Relaxed point defects in Gd16Ga8O35 (P1)

Each is one defect in a periodic cell, named by the atoms that it adds and removes. Nearby atoms may have rearranged, and its site needn't be the most stable one. Unless it was free, the lattice is the bulk crystal's, which may come from another functional.

One Ga vacancy (Ga15Gd32O70, net moment 1 μB), relaxed in r2SCAN:
117
Lattice="3.8792 0.0072 10.8242 7.5297 10.6847 0.0537 -0.0427 21.3994 0.0291" pbc="T T T"
O 6.963 29.64 0.336
O 2.325 8.539 0.447
O 6.797 18.921 0.362
O 2.585 18.951 0.536
Gd 4.867 6.629 0.727
Gd 4.694 17.39 0.673
Gd 0.883 6.709 0.897
Gd 0.923 17.339 0.935
O 2.91 5.648 1.19
Ga 4.553 12.562 1.201
O 2.811 13.221 1.227
O 6.498 16.025 1.198
O 2.868 16.095 1.175
O 6.592 26.653 1.219
Ga 1.102 12.496 1.364
Ga 4.317 23.336 1.361
O 2.709 24.234 1.54
O 4.699 10.901 1.935
O 4.563 21.604 1.944
Gd 6.746 9.708 2.224
Gd 6.482 20.305 2.235
O 1.024 0.235 2.419
Gd 2.959 9.396 2.417
O 4.923 8.192 2.511
Gd 2.697 20.288 2.471
O 4.957 18.801 2.579
O 5.031 13.588 2.653
O 8.221 18.965 2.783
O 5.091 24.249 2.765
O 8.09 29.434 2.817
O 8.316 24.111 2.986
Gd 3.056 4.333 3.073
Gd 2.858 14.807 3.06
Gd 6.424 15.161 3.317
Gd 6.643 25.682 3.381
O 8.517 16.18 3.587
O 4.849 5.547 3.717
O 4.589 16.194 3.837
O 8.636 26.836 3.774
Ga 4.65 7.289 4.106
O 2.883 7.871 4.197
O 2.744 10.752 4.201
Ga 8.665 17.907 4.235
Ga 4.479 17.977 4.157
O 2.797 18.701 4.254
O 6.696 21.324 4.291
Ga 8.655 28.577 4.344
O 6.575 10.537 4.387
Gd 4.781 11.944 4.439
O 2.927 21.434 4.412
Gd 4.789 22.696 4.527
Gd 8.545 11.832 4.593
O 3.049 2.874 4.829
Gd 8.475 22.728 4.856
O 3.141 13.533 4.976
O 6.441 13.507 4.969
O 6.327 24.23 5.224
O 5.058 7.912 5.744
O 5.032 18.603 5.763
O 8.268 18.535 5.896
O 8.211 29.213 5.986
Gd 2.892 9.332 6.101
Gd 2.954 20.095 6.231
Gd 6.615 9.436 6.436
Ga 2.676 3.489 6.515
O 8.61 10.616 6.495
O 4.644 10.807 6.533
Gd 6.593 20.139 6.466
O 8.529 13.401 6.594
Ga 2.696 14.19 6.622
O 4.769 21.507 6.606
Ga 6.85 14.135 6.659
O 8.594 21.299 6.653
O 8.533 24.124 6.7
Ga 6.835 24.866 6.853
O 6.703 15.916 6.962
O 2.804 5.221 7.078
O 6.691 26.64 7.098
O 2.78 15.909 7.177
Gd 4.817 6.379 7.571
Gd 4.777 17.048 7.575
Gd 8.478 17.2 7.776
O 3.102 7.911 7.913
Gd 8.45 27.921 7.884
O 3.188 2.555 8.012
O 3.048 18.539 7.98
O 3.156 13.26 8.147
O 6.39 7.837 8.191
O 6.327 18.541 8.19
O 6.41 13.292 8.256
Gd 8.615 11.922 8.384
O 6.504 23.959 8.408
Gd 4.724 11.754 8.636
Gd 8.556 22.609 8.562
O 6.754 10.531 8.839
Gd 4.732 22.543 8.805
O 10.358 10.541 9.029
O 6.716 21.215 9.03
O 10.353 21.279 9.228
Ga 10.227 19.507 9.517
Ga 6.854 8.879 9.624
O 8.531 18.763 9.602
Ga 10.219 30.204 9.553
O 4.799 5.518 9.719
O 8.45 15.948 9.675
O 4.828 16.073 9.697
Ga 6.832 19.518 9.665
O 8.544 8.118 9.759
O 8.531 26.653 9.773
Gd 10.534 14.721 9.943
Gd 10.426 25.416 10.007
Gd 6.635 14.663 10.137
O 8.795 13.14 10.343
O 4.604 2.684 10.377
Gd 6.477 25.292 10.36
O 8.672 23.858 10.491
O 4.474 13.16 10.571
